Relaxed structures: P6/mmm BaAg5(10-10) on I41/amd WB(112)

3 cells of BaAg5(10-10) on 2 of WB(112), with [0001] along [1-10]; the film is strained by −0.4% and −2.7% in the plane and +2.3% along its normal. The learned potential PET-MAD placed the film on the substrate, for up to three pairs of terminations. DFT then relaxed up to 6 Å on each side of the interface, with the rest of the substrate held and the rest of the film rigid, and the same atoms of each slab alone.

The interface (45 Ag, 48 B, 9 Ba and 48 W atoms), relaxed in r2SCAN+rVV10:
150
Lattice="4.4171 0 0 0 17.4058 0 0 0 40.32" pbc="T T F"
B 3.286 1.591 6.869
B 0.028 5.942 6.868
B 3.286 10.294 6.869
B 0.028 14.645 6.868
B 2.27 0.191 7.085
B 1.048 4.543 7.09
B 2.27 8.894 7.085
B 1.048 13.245 7.09
W 1.096 2.173 7.19
W 2.223 6.526 7.19
W 1.096 10.876 7.19
W 2.223 15.229 7.19
W 3.286 3.921 7.489
W 0.033 8.273 7.489
W 3.286 12.624 7.489
W 0.033 16.976 7.489
B 1.09 0.96 9.014
B 2.221 5.311 9.011
B 1.09 9.663 9.014
B 2.221 14.014 9.011
W 3.291 1.65 9.204
W 0.022 6.001 9.204
W 3.291 10.353 9.204
W 0.022 14.704 9.204
W 1.095 3.353 9.57
W 2.217 7.703 9.569
W 1.095 12.056 9.57
W 2.217 16.406 9.569
B 3.308 4.036 9.736
B 0.002 8.387 9.737
B 3.308 12.739 9.736
B 0.002 17.09 9.737
B 3.307 0.416 11.115
B 0.004 4.769 11.116
B 3.307 9.119 11.115
B 0.004 13.472 11.116
W 1.095 1.101 11.282
W 2.217 5.453 11.281
W 1.095 9.804 11.282
W 2.217 14.156 11.281
W 3.313 2.824 11.729
W 0 7.175 11.729
W 3.313 11.526 11.729
W 0 15.878 11.729
B 1.104 3.49 11.904
B 2.209 7.841 11.904
B 1.104 12.193 11.904
B 2.209 16.544 11.904
B 2.209 4.224 13.238
B 1.104 8.576 13.238
B 2.209 12.927 13.238
B 1.104 17.279 13.238
W 3.31 0.555 13.418
W 4.417 4.912 13.422
W 3.317 9.263 13.425
W 0 13.609 13.426
W 1.091 2.274 13.866
W 2.218 6.631 13.878
W 1.102 10.979 13.893
W 2.215 15.329 13.875
B 3.309 2.948 14.041
B 4.416 15.999 14.048
B 0.004 7.308 14.052
B 3.316 11.655 14.058
B 0.004 3.677 15.396
B 3.311 8.04 15.425
B 0.02 12.394 15.417
B 3.293 16.734 15.401
W 1.081 0 15.571
W 2.214 4.353 15.564
W 1.108 8.71 15.596
W 2.227 13.067 15.598
W 3.267 1.713 15.956
W 0.026 6.071 15.963
W 3.309 10.425 15.986
W 0.027 14.774 15.984
B 1.091 2.396 16.147
B 2.212 6.748 16.174
B 1.118 11.109 16.198
B 2.209 15.451 16.159
W 4.407 3.775 17.646
B 2.24 11.798 17.637
W 3.321 8.145 17.698
W 0.022 12.52 17.69
W 3.284 16.851 17.655
B 2.209 3.148 17.866
B 1.098 7.492 17.928
B 1.069 16.225 17.859
W 1.052 1.18 17.999
W 2.204 5.475 17.978
W 1.109 9.848 18.041
W 2.218 14.277 18.043
B 3.276 1.812 18.274
B 0.007 6.117 18.282
B 3.323 10.439 18.32
B 0.015 14.877 18.307
Ag 2.412 12.165 19.901
Ag 2.626 0.721 20.202
Ag 0.306 5.108 20.333
Ag 2.52 6.777 20.311
Ag 0.285 8.236 20.44
Ag 0.24 13.784 20.393
Ag 0.372 16.613 20.439
Ag 0.362 2.313 20.592
Ag 0.212 10.96 20.766
Ag 2.503 15.189 21.294
Ag 2.521 3.829 21.368
Ag 2.446 9.479 21.455
Ag 0.268 3.68 23.132
Ag 0.251 15.286 23.104
Ag 0.228 9.449 23.202
Ba 2.343 12.425 23.194
Ba 2.378 0.764 23.264
Ba 2.442 6.55 23.338
Ag 2.453 3.675 24.922
Ag 2.453 9.477 24.922
Ag 2.453 15.278 24.922
Ag 0.244 2.224 25.782
Ag 0.244 5.125 25.782
Ag 0.244 8.026 25.782
Ag 0.244 10.927 25.782
Ag 0.244 13.828 25.782
Ag 0.244 16.729 25.782
Ag 2.453 0.773 26.642
Ag 2.453 6.575 26.642
Ag 2.453 12.377 26.642
Ag 0.244 0.773 28.362
Ba 2.453 3.675 28.362
Ag 0.244 6.575 28.362
Ba 2.453 9.477 28.362
Ag 0.244 12.377 28.362
Ba 2.453 15.278 28.362
Ag 2.451 0.774 30.093
Ag 2.451 6.576 30.093
Ag 2.451 12.378 30.093
Ag 0.242 2.206 30.926
Ag 0.242 5.143 30.931
Ag 0.242 8.008 30.926
Ag 0.242 10.945 30.931
Ag 0.242 13.81 30.926
Ag 0.242 16.747 30.931
Ag 2.45 3.676 31.715
Ag 2.45 9.478 31.715
Ag 2.45 15.28 31.715
Ag 0.241 3.671 33.413
Ag 0.241 9.473 33.413
Ag 0.241 15.275 33.413
Ba 2.456 0.771 33.56
Ba 2.456 6.573 33.56
Ba 2.456 12.375 33.56

The strained slab of P6/mmm BaAg5(10-10) alone (45 Ag and 9 Ba atoms), relaxed in r2SCAN+rVV10:
54
Lattice="4.4171 0 0 0 17.4058 0 0 0 26.88" pbc="T T F"
Ag 2.462 0.774 6.627
Ag 2.462 6.575 6.627
Ag 2.462 12.378 6.627
Ag 0.254 2.19 7.423
Ag 0.254 5.16 7.422
Ag 0.254 7.992 7.421
Ag 0.254 10.962 7.422
Ag 0.254 13.794 7.422
Ag 0.254 16.764 7.422
Ag 2.462 3.675 8.048
Ag 2.462 9.477 8.048
Ag 2.462 15.279 8.048
Ba 2.461 0.773 9.874
Ag 0.255 3.675 9.899
Ba 2.463 6.576 9.873
Ag 0.255 9.476 9.899
Ba 2.461 12.377 9.874
Ag 0.254 15.279 9.899
Ag 2.464 3.674 11.61
Ag 2.464 9.476 11.61
Ag 2.464 15.278 11.61
Ag 0.256 2.224 12.47
Ag 0.256 5.125 12.47
Ag 0.256 8.026 12.47
Ag 0.256 10.927 12.47
Ag 0.256 13.828 12.47
Ag 0.256 16.729 12.47
Ag 2.464 0.773 13.33
Ag 2.464 6.575 13.33
Ag 2.464 12.377 13.33
Ag 0.256 0.773 15.05
Ba 2.464 3.674 15.05
Ag 0.256 6.575 15.05
Ba 2.464 9.476 15.05
Ag 0.256 12.377 15.05
Ba 2.464 15.278 15.05
Ag 2.462 0.774 16.782
Ag 2.462 6.576 16.782
Ag 2.462 12.378 16.782
Ag 0.254 2.206 17.614
Ag 0.254 5.143 17.619
Ag 0.254 8.008 17.614
Ag 0.254 10.945 17.619
Ag 0.254 13.809 17.614
Ag 0.254 16.747 17.619
Ag 2.461 3.676 18.404
Ag 2.461 9.478 18.404
Ag 2.461 15.28 18.404
Ag 0.252 3.671 20.101
Ag 0.252 9.473 20.101
Ag 0.252 15.275 20.101
Ba 2.468 0.771 20.248
Ba 2.468 6.573 20.248
Ba 2.468 12.374 20.248

The interface (45 Ag, 48 B, 9 Ba and 48 W atoms), relaxed in r2SCAN+rVV10:
150
Lattice="4.4171 0 0 0 17.4058 0 0 0 40.32" pbc="T T F"
B 3.286 1.591 6.533
B 0.028 5.942 6.533
B 3.286 10.294 6.533
B 0.028 14.645 6.533
B 2.27 0.191 6.75
B 2.27 8.894 6.75
B 1.048 4.543 6.754
B 1.048 13.245 6.754
W 1.096 2.173 6.854
W 2.223 6.526 6.854
W 1.096 10.876 6.854
W 2.223 15.229 6.854
W 3.286 3.921 7.154
W 0.033 8.273 7.153
W 3.286 12.624 7.154
W 0.033 16.976 7.153
B 1.09 0.96 8.678
B 2.221 5.311 8.676
B 1.09 9.663 8.678
B 2.221 14.014 8.676
W 3.291 1.65 8.868
W 0.022 6.001 8.868
W 3.291 10.353 8.868
W 0.022 14.704 8.868
W 1.095 3.353 9.234
W 2.217 7.703 9.234
W 1.095 12.056 9.234
W 2.217 16.406 9.234
B 3.308 4.036 9.401
B 0.002 8.387 9.402
B 3.308 12.739 9.401
B 0.002 17.09 9.402
B 3.307 0.416 10.779
B 0.004 4.769 10.78
B 3.307 9.119 10.779
B 0.004 13.472 10.78
W 1.095 1.101 10.946
W 2.217 5.453 10.945
W 1.095 9.804 10.946
W 2.217 14.156 10.945
W 3.313 2.824 11.393
W 0 7.175 11.393
W 3.313 11.526 11.393
W 0 15.878 11.393
B 1.104 3.49 11.568
B 2.209 7.841 11.568
B 1.104 12.193 11.568
B 2.209 16.544 11.568
B 2.209 4.224 12.902
B 1.104 8.576 12.902
B 2.209 12.927 12.902
B 1.104 17.279 12.902
W 3.312 0.555 13.09
W 4.414 4.91 13.082
W 3.316 9.263 13.084
W 4.415 13.617 13.093
W 1.095 2.281 13.536
W 2.217 6.634 13.535
W 1.101 10.985 13.554
W 2.215 15.328 13.553
B 3.316 2.948 13.708
B 0.002 7.315 13.709
B 3.314 11.671 13.721
B 4.416 15.996 13.726
B 0.013 3.687 15.085
B 3.312 8.061 15.109
B 0.016 12.406 15.105
B 3.306 16.739 15.076
W 1.103 0.01 15.234
W 2.217 4.359 15.226
W 1.095 8.721 15.251
W 2.228 13.075 15.279
W 3.278 1.735 15.634
W 0.022 6.077 15.609
W 3.29 10.431 15.628
W 0.037 14.779 15.669
B 1.09 2.391 15.818
B 2.223 6.77 15.785
B 1.109 11.123 15.845
B 2.212 15.453 15.869
W 3.339 16.89 17.287
W 0.01 3.798 17.351
W 3.286 8.11 17.403
W 0.017 12.486 17.365
B 2.237 11.814 17.479
B 1.115 16.221 17.496
W 2.196 5.538 17.564
W 1.097 1.229 17.668
B 2.254 3.18 17.657
W 1.085 9.81 17.664
W 2.24 14.214 17.727
B 3.301 10.437 17.886
B 3.287 1.777 18.041
B 0.014 6.098 17.955
B 1.057 7.529 17.957
B 0.033 14.892 18.023
Ag 0.136 13.936 20.079
Ag 0.125 2.338 20.164
Ag 0.212 8.412 20.185
Ba 2.388 11.254 20.429
Ba 2.234 16.827 20.36
Ba 2.38 5.299 20.486
Ag 2.345 2.382 22.027
Ag 2.39 8.277 22.013
Ag 2.368 14.06 21.951
Ag 0.143 0.974 22.837
Ag 0.146 3.873 22.828
Ag 0.166 6.812 22.841
Ag 0.178 9.704 22.86
Ag 0.165 12.628 22.865
Ag 0.151 15.465 22.871
Ag 2.363 16.95 23.74
Ag 2.368 5.345 23.76
Ag 2.378 11.146 23.774
Ba 2.378 2.449 25.442
Ag 0.17 5.35 25.442
Ba 2.378 8.251 25.442
Ag 0.17 11.152 25.442
Ba 2.378 14.053 25.442
Ag 0.17 16.954 25.442
Ag 2.378 5.35 27.161
Ag 2.378 11.152 27.161
Ag 2.378 16.954 27.161
Ag 0.17 0.998 28.021
Ag 0.17 3.899 28.021
Ag 0.17 6.8 28.021
Ag 0.17 9.701 28.021
Ag 0.17 12.602 28.021
Ag 0.17 15.503 28.021
Ag 2.378 2.449 28.881
Ag 2.378 8.251 28.881
Ag 2.378 14.053 28.881
Ag 0.168 2.45 30.581
Ba 2.372 5.349 30.588
Ag 0.168 8.252 30.581
Ba 2.372 11.151 30.588
Ag 0.168 14.053 30.581
Ba 2.372 16.953 30.588
Ag 2.373 2.451 32.407
Ag 2.373 8.253 32.407
Ag 2.373 14.055 32.407
Ag 0.167 0.966 33.051
Ag 0.165 3.933 33.053
Ag 0.167 6.768 33.051
Ag 0.165 9.735 33.053
Ag 0.167 12.57 33.051
Ag 0.165 15.537 33.053
Ag 2.373 5.351 33.853
Ag 2.373 11.153 33.853
Ag 2.373 16.955 33.853

The strained slab of P6/mmm BaAg5(10-10) alone (45 Ag and 9 Ba atoms), relaxed in r2SCAN+rVV10:
54
Lattice="4.4171 0 0 0 17.4058 0 0 0 26.88" pbc="T T F"
Ba 2.439 5.409 6.603
Ba 2.439 11.211 6.603
Ba 2.439 17.013 6.603
Ag 0.229 2.508 6.75
Ag 0.229 8.31 6.75
Ag 0.229 14.112 6.75
Ag 2.437 2.509 8.45
Ag 2.437 8.311 8.45
Ag 2.437 14.113 8.45
Ag 0.229 1.039 9.23
Ag 0.229 3.98 9.229
Ag 0.229 6.841 9.23
Ag 0.229 9.782 9.229
Ag 0.229 12.643 9.23
Ag 0.229 15.584 9.229
Ag 2.438 5.41 10.092
Ag 2.438 11.212 10.092
Ag 2.438 17.014 10.092
Ba 2.438 2.509 11.834
Ag 0.23 5.41 11.834
Ba 2.438 8.311 11.834
Ag 0.23 11.212 11.834
Ba 2.438 14.113 11.834
Ag 0.23 17.014 11.834
Ag 2.438 5.41 13.553
Ag 2.438 11.212 13.553
Ag 2.438 17.014 13.553
Ag 0.23 1.059 14.413
Ag 0.23 3.96 14.413
Ag 0.23 6.861 14.413
Ag 0.23 9.761 14.413
Ag 0.23 12.662 14.413
Ag 0.23 15.563 14.413
Ag 2.438 2.509 15.273
Ag 2.438 8.311 15.273
Ag 2.438 14.113 15.273
Ag 0.228 2.51 16.973
Ba 2.432 5.41 16.98
Ag 0.228 8.312 16.973
Ba 2.432 11.212 16.98
Ag 0.228 14.114 16.973
Ba 2.432 17.014 16.98
Ag 2.433 2.511 18.799
Ag 2.433 8.313 18.799
Ag 2.433 14.115 18.799
Ag 0.227 1.027 19.444
Ag 0.225 3.994 19.445
Ag 0.227 6.829 19.444
Ag 0.225 9.796 19.445
Ag 0.227 12.631 19.444
Ag 0.225 15.598 19.445
Ag 2.433 5.412 20.245
Ag 2.433 11.214 20.245
Ag 2.433 17.015 20.245
